Relaxed structures: P63/mmc Hf2S(0001) on P63/mmc InSe(0001)

4 cells of Hf2S(0001) on 3 of InSe(0001), with [2-1-10] along [1-100]; the film is strained by +3.6% and +3.6% in the plane and −2.5% along its normal. The learned potential PET-MAD placed the film on the substrate, for up to three pairs of terminations. DFT then relaxed up to 6 Å on each side of the interface, with the rest of the substrate held and the rest of the film rigid, and the same atoms of each slab alone.

The interface (16 Hf, 18 In, 8 S and 18 Se atoms), relaxed in r2SCAN+rVV10:
60
Lattice="0 6.9726 0 -6.0385 -3.4863 0 0 0 48" pbc="T T F"
Se -6.032 -1.156 7.078
Se -2.006 -1.156 7.078
Se -4.019 2.33 7.078
In -4.02 -2.317 8.348
In -6.033 1.17 8.348
In -2.007 1.17 8.348
In -4.026 -2.324 11.146
In -2.013 1.162 11.146
In 0 4.648 11.146
Se -2.013 -1.162 12.413
Se -4.026 2.324 12.413
Se 0 2.324 12.413
Se -4.026 -2.324 15.542
Se -2.013 1.162 15.542
Se 0 4.648 15.542
In -2.013 -1.162 16.81
In -4.026 2.324 16.81
In 0 2.324 16.81
In -2.013 -1.162 19.601
In -4.026 2.324 19.601
In 0 2.324 19.601
Se -4.026 -2.324 20.868
Se -2.013 1.162 20.868
Se 0 4.648 20.868
Se -2.013 -1.162 23.997
Se -4.026 2.324 23.997
Se 0 2.324 23.997
In -4.025 -2.313 25.164
In -2.011 1.207 25.282
In -6.031 1.125 25.484
In -2.766 -0.647 27.312
In -5.526 -2.993 27.551
In -0.6 4.901 28.577
Se -0.709 1.995 29.547
Se -3.776 0.251 29.645
Se -3.656 3.699 29.608
Hf -5.729 -3.306 31.317
Hf -2.659 -1.522 31.331
Hf -2.692 1.935 31.337
Hf -5.759 0.226 31.362
Hf -4.716 -1.544 33.657
Hf -1.69 0.201 33.671
Hf -4.718 1.944 33.67
Hf -1.708 3.686 33.677
S -3.71 0.201 35.383
S -0.693 1.944 35.384
S -3.716 3.69 35.387
S -0.693 5.431 35.381
Hf -4.72 -1.544 37.089
Hf -1.701 0.199 37.089
Hf -4.72 1.943 37.089
Hf -1.701 3.686 37.089
Hf -5.729 -3.289 39.474
Hf -2.709 -1.546 39.474
Hf -5.729 0.197 39.474
Hf -2.709 1.94 39.474
S -3.719 0.194 40.941
S -0.7 1.937 40.941
S -3.719 3.68 40.941
S -0.7 5.423 40.941

The strained slab of P63/mmc Hf2S(0001) alone (16 Hf and 8 S atoms), relaxed in r2SCAN+rVV10:
24
Lattice="0 6.9726 0 -6.0385 -3.4863 0 0 0 23.04" pbc="T T F"
Hf -2.828 -1.388 6.728
Hf -5.563 0.154 6.717
Hf -2.777 1.783 6.709
Hf -5.772 -3.248 6.759
Hf -1.709 3.675 8.937
Hf -1.711 0.19 9.049
Hf -4.738 1.938 9.021
Hf -4.74 -1.561 9.056
S -3.709 3.672 10.746
S -0.716 5.402 10.748
S -3.732 0.195 10.757
S -0.722 1.951 10.752
Hf -4.736 -1.553 12.458
Hf -1.717 0.19 12.458
Hf -4.736 1.933 12.458
Hf -1.717 3.677 12.458
Hf -5.745 -3.298 14.843
Hf -2.725 -1.555 14.843
Hf -5.745 0.188 14.843
Hf -2.725 1.931 14.843
S -3.735 0.185 16.31
S -0.716 1.928 16.31
S -3.735 3.671 16.31
S -0.716 5.414 16.31
